Relaxed structures from a DFT study of an O vacancy near the interface of nitrided SiO2 on the polar faces of 4H-SiC

They can include metastable forms and reference structures, such as a clean host or a free molecule. Learned potentials proposed many of the starting structures, and made any amorphous part.

A periodic cell (C166H6N26O123Si244, charge +1, net moment 1 μB), relaxed in HSE06:
565
Lattice="10.6704 11.089 0 -11.524 11.089 0 -0.4669 -0.38 26.8402" pbc="T T T"
C -3.557 11.75 0.647
C 7.561 11.778 0.559
C 3.289 7.281 0.712
C 0.205 7.934 0.702
C -9.496 13.139 0.732
C 1.615 13.139 0.74
C 2.857 18.373 0.706
C -0.234 19.007 0.694
C -0.97 2.931 0.821
C -4.766 6.514 0.768
C -1.412 13.988 0.794
C -5.187 17.594 0.768
C 1.212 5.049 0.887
N -2.728 8.774 0.928
N 8.37 8.774 0.91
N -5.695 9.551 0.909
N 5.404 9.555 0.895
N -0.557 10.956 0.923
C 0.773 16.131 0.872
N -0.981 22.045 0.919
N -1.852 5.815 1.034
N -8.651 10.235 0.963
N 2.45 10.237 0.966
N -6.522 12.453 0.954
N 4.58 12.455 0.952
N -4.428 14.677 0.981
N 6.667 14.688 0.994
N -7.332 15.361 0.999
N 3.764 15.363 0.996
N -2.279 16.898 1.027
Si -6.078 7.843 1.319
Si 5.027 7.844 1.311
Si -1.055 9.273 1.326
Si -4.003 9.983 1.323
Si 7.102 9.996 1.278
Si 9.302 12.211 1.328
Si 1.558 19.624 1.348
Si -1.482 20.361 1.312
Si 0.763 3.322 1.447
Si 2.945 5.506 1.448
Si -3.055 7.065 1.431
Si 1.991 8.539 1.356
Si -6.963 10.745 1.394
Si 4.139 10.747 1.391
Si -9.949 11.401 1.38
Si 1.151 11.401 1.383
Si -1.804 12.198 1.353
Si -4.85 12.976 1.387
Si 6.255 12.982 1.372
Si -7.767 13.667 1.39
Si 3.338 13.669 1.397
Si 0.327 14.403 1.43
Si -2.749 15.206 1.44
Si 2.51 16.593 1.435
Si -3.479 18.153 1.425
Si -2.324 4.127 1.457
Si -0.163 6.239 1.491
Si -5.682 15.852 1.454
Si 5.413 15.858 1.453
Si -0.595 17.323 1.49
C -6.11 7.763 3.225
C 4.993 7.764 3.219
C 1.991 8.488 3.248
C -0.973 9.228 3.233
C -3.975 10.011 3.231
C 7.128 10.021 3.202
C -1.842 12.209 3.245
C 9.256 12.213 3.229
C 1.559 19.576 3.243
C -1.4 20.317 3.223
C 0.745 3.325 3.311
C -2.268 4.079 3.319
C 2.881 5.556 3.312
C -0.122 6.279 3.338
C -3.123 7.046 3.302
C -6.96 10.724 3.275
C 4.141 10.724 3.271
C -9.948 11.459 3.267
C 1.15 11.459 3.268
C -4.821 12.938 3.272
C 6.284 12.937 3.259
C -7.814 13.672 3.281
C 3.287 13.672 3.282
C 0.312 14.41 3.298
C -2.693 15.162 3.308
C -5.668 15.907 3.317
C 5.427 15.911 3.317
C 2.449 16.644 3.303
C -0.551 17.364 3.336
C -3.547 18.136 3.295
Si 0.298 1.596 3.899
Si 2.452 3.822 3.929
Si -0.552 4.552 3.938
Si -3.544 5.319 3.938
Si 4.583 6.054 3.92
Si 1.59 6.779 3.924
Si -1.411 7.528 3.923
Si -4.405 8.283 3.89
Si 6.698 8.29 3.875
Si -7.394 8.997 3.883
Si 3.708 8.997 3.881
Si 0.721 9.73 3.89
Si -2.262 10.473 3.872
Si 8.837 10.478 3.858
Si -5.254 11.221 3.905
Si 5.849 11.221 3.894
Si 2.859 11.95 3.908
Si -8.241 11.951 3.91
Si -0.129 12.684 3.902
Si -3.121 13.432 3.908
Si 7.98 13.432 3.904
Si -6.102 14.172 3.919
Si 5 14.172 3.913
Si 2.021 14.91 3.921
Si -0.981 15.638 3.934
Si -3.967 16.407 3.933
Si 4.15 17.142 3.919
Si 1.159 17.867 3.92
Si -1.837 18.618 3.918
Si 0.292 20.819 3.886
C 0.3 1.601 5.788
C 2.447 3.83 5.81
C -0.549 4.563 5.814
C -3.542 5.318 5.815
C 4.58 6.058 5.804
C 1.587 6.785 5.81
C -1.411 7.531 5.806
C -4.406 8.274 5.79
C 6.694 8.277 5.78
C -7.39 8.998 5.787
C 3.71 8.998 5.784
C 0.726 9.73 5.784
C -2.262 10.472 5.772
C 8.836 10.474 5.762
C -5.251 11.222 5.8
C 5.849 11.221 5.792
C -8.236 11.958 5.801
C 2.863 11.956 5.798
C -0.127 12.69 5.79
C -3.114 13.434 5.798
C 7.985 13.433 5.794
C -6.094 14.179 5.804
C 5.005 14.177 5.798
C 2.017 14.918 5.803
C -0.977 15.65 5.811
C -3.967 16.407 5.812
C 4.15 17.145 5.803
C 1.159 17.874 5.808
C -1.837 18.621 5.802
C 0.299 20.82 5.782
Si 0.736 3.329 6.416
Si -2.265 4.078 6.412
Si 2.877 5.558 6.423
Si -0.128 6.298 6.416
Si -3.12 7.043 6.427
Si -6.107 7.777 6.427
Si 4.995 7.779 6.424
Si 2.008 8.508 6.429
Si -0.98 9.252 6.42
Si -3.971 9.992 6.417
Si 7.129 9.993 6.411
Si -6.959 10.724 6.423
Si 4.141 10.723 6.418
Si -9.943 11.454 6.406
Si 1.155 11.453 6.405
Si -1.835 12.193 6.402
Si 9.263 12.192 6.399
Si -4.819 12.944 6.427
Si 6.28 12.943 6.421
Si -7.797 13.685 6.421
Si 3.3 13.685 6.414
Si 0.308 14.418 6.414
Si -2.692 15.167 6.413
Si -5.672 15.908 6.43
Si 5.423 15.907 6.427
Si 2.447 16.646 6.42
Si -0.556 17.387 6.415
Si -3.546 18.133 6.423
Si 1.579 19.597 6.43
Si -1.407 20.342 6.417
C -1.406 1.101 8.277
C 0.739 3.334 8.296
C -2.269 4.087 8.282
C -5.249 4.82 8.314
C 2.88 5.561 8.301
C -0.132 6.306 8.29
C -3.116 7.043 8.317
C -6.106 7.775 8.316
C 4.994 7.776 8.315
C -9.091 8.51 8.327
C 2.008 8.509 8.325
C -0.976 9.257 8.311
C -3.97 9.993 8.309
C 7.128 9.992 8.304
C -6.958 10.725 8.32
C 4.141 10.725 8.314
C -9.938 11.451 8.286
C 1.159 11.451 8.283
C -1.833 12.191 8.279
C 6.28 12.949 8.309
C -4.818 12.95 8.315
C -7.789 13.691 8.299
C 3.307 13.691 8.292
C 0.311 14.424 8.295
C -2.697 15.177 8.285
C -5.675 15.909 8.318
C 2.452 16.649 8.297
C -0.56 17.396 8.291
C -3.542 18.132 8.316
C -1.403 20.348 8.31
Si -1.003 2.836 8.865
Si -3.965 3.591 8.934
Si 1.166 5.095 8.89
Si -1.828 5.803 8.931
Si -4.825 6.545 8.944
Si 0.295 8.018 8.95
Si -2.684 8.77 8.939
Si -5.677 9.493 8.949
Si 5.422 9.494 8.947
Si -11.638 10.982 8.936
Si -0.541 10.982 8.933
Si -3.537 11.717 8.935
Si 7.562 11.716 8.933
Si -6.525 12.454 8.945
Si 4.572 12.454 8.937
Si -9.486 13.165 8.891
Si 1.61 13.166 8.886
Si -1.43 13.926 8.865
Si -4.392 14.681 8.94
Si 3.718 15.415 8.948
Si 0.738 16.184 8.889
Si -2.255 16.893 8.934
Si -5.25 17.635 8.947
Si -3.11 19.86 8.94
Si -7.809 7.277 8.959
Si 3.29 7.278 8.959
Si -8.666 10.234 8.96
Si 2.432 10.234 8.955
Si -7.378 15.415 8.952
Si -0.134 19.109 8.953
C -1.008 2.837 10.713
C 1.622 13.157 10.746
C -1.436 13.928 10.713
C 0.742 16.2 10.75
C -3.956 3.599 10.826
C 1.168 5.11 10.751
C -1.824 5.803 10.83
C -4.82 6.547 10.838
C -2.679 8.782 10.831
C -5.681 9.485 10.848
C 5.417 9.486 10.847
C -11.627 10.994 10.84
C -0.531 10.993 10.836
C -3.533 11.725 10.832
C 7.565 11.724 10.828
C -6.528 12.457 10.842
C 4.568 12.457 10.831
C -9.473 13.158 10.752
C -4.383 14.688 10.835
C -2.249 16.892 10.835
C -5.246 17.637 10.842
C -3.105 19.871 10.833
C -7.816 7.271 10.865
C 3.281 7.273 10.867
C 0.284 8.016 10.855
C -8.669 10.23 10.873
C 2.426 10.23 10.867
C -7.374 15.421 10.861
C 3.722 15.42 10.856
C -0.144 19.108 10.861
Si 0.736 3.336 11.141
Si 0.309 14.427 11.138
Si -1.384 1.146 11.43
Si -2.229 4.067 11.43
Si -3.104 7.051 11.429
Si -3.976 10.002 11.446
Si 7.123 10.003 11.45
Si -1.81 12.237 11.425
Si -4.82 12.965 11.444
Si 6.276 12.964 11.431
Si -2.655 15.156 11.436
Si -3.53 18.14 11.434
Si -5.229 4.824 11.472
Si 2.845 5.544 11.49
Si -0.122 6.278 11.483
Si -6.109 7.753 11.49
Si 4.988 7.756 11.493
Si -9.11 8.496 11.488
Si 1.985 8.499 11.485
Si -0.972 9.279 11.461
Si -6.952 10.728 11.466
Si 4.143 10.729 11.458
Si -9.929 11.487 11.506
Si 1.167 11.487 11.498
Si -7.816 13.694 11.466
Si 3.28 13.692 11.457
Si -5.656 15.916 11.478
Si 2.42 16.632 11.489
Si -0.543 17.368 11.486
Si -1.401 20.374 11.473
C 0.739 3.334 12.865
C 0.312 14.424 12.863
C -1.364 1.178 13.326
C -2.191 4.058 13.346
C -3.095 7.067 13.295
C -3.98 10.015 13.334
C 7.115 10.015 13.335
C 4.141 10.719 13.349
C -1.789 12.265 13.321
C -4.833 12.98 13.32
C 6.26 12.979 13.299
C -3.519 18.154 13.299
C -5.187 4.838 13.385
C 2.823 5.51 13.429
C -0.134 6.257 13.437
C -6.125 7.727 13.411
C 4.969 7.73 13.418
C -9.126 8.488 13.375
C 1.963 8.493 13.376
C -0.974 9.312 13.366
C -6.949 10.717 13.363
C -7.829 13.713 13.38
C 3.264 13.707 13.365
C -2.616 15.144 13.357
C -5.614 15.931 13.393
C 2.401 16.596 13.43
C -0.55 17.345 13.44
C -1.404 20.41 13.383
C -9.922 11.515 13.499
C 1.169 11.514 13.491
Si 0.361 1.847 13.889
Si -2.686 2.367 13.905
Si 2.21 3.745 13.884
Si -0.373 4.387 13.887
Si -3.429 5.339 13.912
Si -1.42 7.593 13.949
Si -7.41 8.985 13.929
Si 3.682 8.993 13.924
Si -2.274 10.549 13.898
Si 8.809 10.563 13.936
Si -5.254 11.254 13.947
Si 5.836 11.257 13.936
Si -0.063 12.937 13.883
Si -3.104 13.451 13.918
Si 1.789 14.831 13.878
Si -0.795 15.478 13.889
Si -3.855 16.429 13.919
Si -1.838 18.679 13.948
Si -6.54 5.968 14.046
Si 4.551 5.971 14.05
Si -4.395 8.269 13.959
Si 6.704 8.272 13.964
Si -8.176 11.988 14.009
Si 2.914 11.986 14
Si -6.093 14.232 13.992
Si 4.999 14.224 13.974
Si 1.556 6.738 14.07
Si -10.371 9.752 14.067
Si 0.715 9.758 14.066
Si 1.142 17.825 14.086
C 0.73 3.31 15.179
C 0.309 14.397 15.176
H -4.382 8.27 15.44
H 6.721 8.27 15.445
O -2.7 2.213 15.543
O -3.137 5.474 15.527
O 3.462 8.971 15.546
O -2.483 10.704 15.542
O -3.565 16.55 15.536
O -7.608 8.939 15.552
O 8.559 10.757 15.569
O -7.836 12.074 15.63
O 3.226 12.072 15.624
O -3.09 13.26 15.566
O 4.548 5.684 15.692
N -1.604 7.81 15.668
N -5.173 11.506 15.71
N 5.888 11.515 15.679
N 4.956 14.207 15.736
O 4.14 16.781 15.69
N -2.001 18.875 15.66
N 1.592 6.817 15.846
N 0.712 9.463 15.833
N -6.111 14.217 15.762
N 0.32 20.529 15.816
N 1.201 17.889 15.871
Si -3.53 11.807 16.144
Si 7.51 11.87 16.171
H 0.71 3.285 16.267
Si -8.963 8.441 16.292
Si 2.111 8.443 16.266
Si -6.425 12.577 16.286
Si 4.647 12.57 16.273
H 0.293 14.371 16.264
Si -2.117 6.348 16.421
Si -2.542 17.434 16.422
O -0.75 5.482 16.711
Si -0.655 8.82 16.703
Si -6.498 15.613 16.739
Si 4.605 15.596 16.714
O -1.181 16.56 16.734
Si -1.04 19.881 16.688
Si 0.589 6.306 17.178
Si 0.176 17.368 17.191
O -4.945 5.171 17.695
O -2.878 6.807 17.743
O 0 7.739 17.731
O -3.353 11.785 17.738
O 7.52 12.017 17.747
O -5.433 16.345 17.744
O -3.336 17.922 17.713
O -0.376 18.809 17.725
O 2.604 8.317 17.783
O -8.482 8.438 17.819
O -7.58 15.02 17.835
O 3.524 15.048 17.835
O -1.768 20.783 17.814
O -1.39 9.74 17.894
O -6.572 12.614 17.909
O 4.508 12.629 17.89
Si -4.204 6.336 18.515
Si -4.706 17.589 18.482
O 1.143 5.705 18.603
O 5.888 7.823 18.587
O 0.705 16.776 18.632
O -5.136 7.654 18.705
Si -7.543 13.662 18.723
Si 3.603 13.696 18.729
O 0.269 0.653 18.787
O -0.197 11.86 18.89
O -9.029 13.06 18.857
O 2.107 13.091 18.872
O 1.94 10.391 19.107
Si -1.052 10.54 19.226
Si 9.998 10.481 19.197
Si -3.952 11.537 19.174
Si 7.211 11.537 19.243
Si -8.603 8.882 19.348
Si 2.443 8.856 19.271
O -4.966 10.315 19.282
O 6.002 10.455 19.279
O -9.014 10.44 19.362
Si -9.816 11.838 19.521
Si 1.338 11.841 19.465
Si -5.53 8.825 19.733
Si 5.493 8.961 19.675
O 8.56 10.852 19.758
O -4.286 12.95 19.83
O -3.638 5.803 19.921
O 3.901 8.933 19.939
Si 0.683 6.407 20.028
O -7.11 8.838 19.983
O -2.487 11.103 20.046
O -4.156 17.226 19.954
Si 0.246 17.528 20.035
O -0.952 6.253 20.131
O 1.433 7.873 20.082
O 7.031 12.881 20.113
O -1.404 17.476 20.105
O 1.055 18.953 20.105
O -7.01 13.825 20.23
O 4.181 13.856 20.218
O -2.74 15.149 20.421
O -0.37 9.82 20.521
O -0.808 20.935 20.544
Si -2.767 16.775 20.645
Si -2.281 5.547 20.766
O -2.147 3.928 20.919
Si -3.724 14.002 20.96
O -4.775 8.517 21.119
O 6.167 8.547 21.069
O 1.203 11.862 21.091
O -10.115 11.995 21.118
Si -3.164 2.735 21.348
O 1.194 5.698 21.394
O 0.688 16.778 21.407
Si -6.427 13.723 21.724
Si 4.718 13.687 21.733
O -5.031 14.569 21.704
Si -10.889 10.723 21.801
Si 0.314 10.684 21.763
Si -2.453 11.509 21.8
O -2.83 13.042 21.917
O 6.119 14.487 21.878
O 7.643 10.411 22.148
O -2.536 6.211 22.207
O -6.001 12.224 22.185
O 5.055 12.154 22.157
O -2.95 17.06 22.215
O -3.542 10.516 22.333
O -1.017 11.308 22.441
O -2.468 1.842 22.504
Si -4.505 9.223 22.531
Si 6.625 9.208 22.45
O -0.561 0.099 22.756
O -9.828 9.966 22.765
O -7.508 14.224 22.782
O 3.588 14.181 22.754
O 1.186 9.917 22.858
Si 1.293 5.784 23.002
Si 8.549 11.427 23
Si 0.836 16.84 23.014
O -5.846 9.808 23.171
O 7.359 8.088 23.298
O 5.372 9.805 23.269
O 1.846 4.369 23.51
Si -3.358 6.64 23.506
O 2.334 6.923 23.467
O -3.755 8.201 23.47
Si -6.231 11.335 23.526
Si 4.884 11.314 23.532
O 1.448 15.434 23.488
Si -3.793 17.634 23.455
O 1.845 18.01 23.473
O -4.687 5.74 23.681
O -5.133 16.754 23.68
O -0.095 6.102 23.754
O 3.309 11.275 23.81
O -7.796 11.352 23.826
O -0.544 17.082 23.798
Si 2.792 14.746 24.026
Si 3.183 3.672 24.051
Si -9.054 10.393 24.128
Si 2.053 10.357 24.18
O -6.537 7.324 24.631
O 8.191 11.101 24.561
O 4.593 7.312 24.674
O 4.185 4.692 24.799
Si -5.808 5.889 24.827
Si 5.295 5.86 24.842
O -2.443 6.56 24.809
Si -8.128 7.54 24.782
Si 3 7.516 24.804
O -5.349 11.847 24.792
O 5.711 11.947 24.79
O 3.788 15.782 24.759
O -2.901 17.619 24.78
O -8.519 9.086 24.884
O 2.577 9.052 24.931
Si -0.968 6.044 25.117
O -9.998 11.243 25.114
O 1.127 11.237 25.148
O -8.885 13.642 25.078
O 2.284 13.627 25.078
Si -1.456 17.048 25.133
O -0.05 2.172 25.233
O -3.048 13.041 25.202
O -0.378 13.295 25.221
O -2.823 2.353 25.368
O -1.138 4.469 25.485
Si 7.177 11.943 25.524
O -1.71 15.461 25.457
Si -3.902 11.666 25.566
Si 1.425 1.661 25.697
Si 1.067 12.757 25.712
Si -1.366 2.907 25.847
Si -1.775 13.876 25.801
O 2.552 6.715 26.145
O -0.291 7.132 26.147
O 2.119 17.834 26.136
O -5.007 5.917 26.218
O -5.414 16.963 26.225
O -0.76 18.144 26.155
H 0.784 4.675 26.638
H 0.338 15.76 26.621
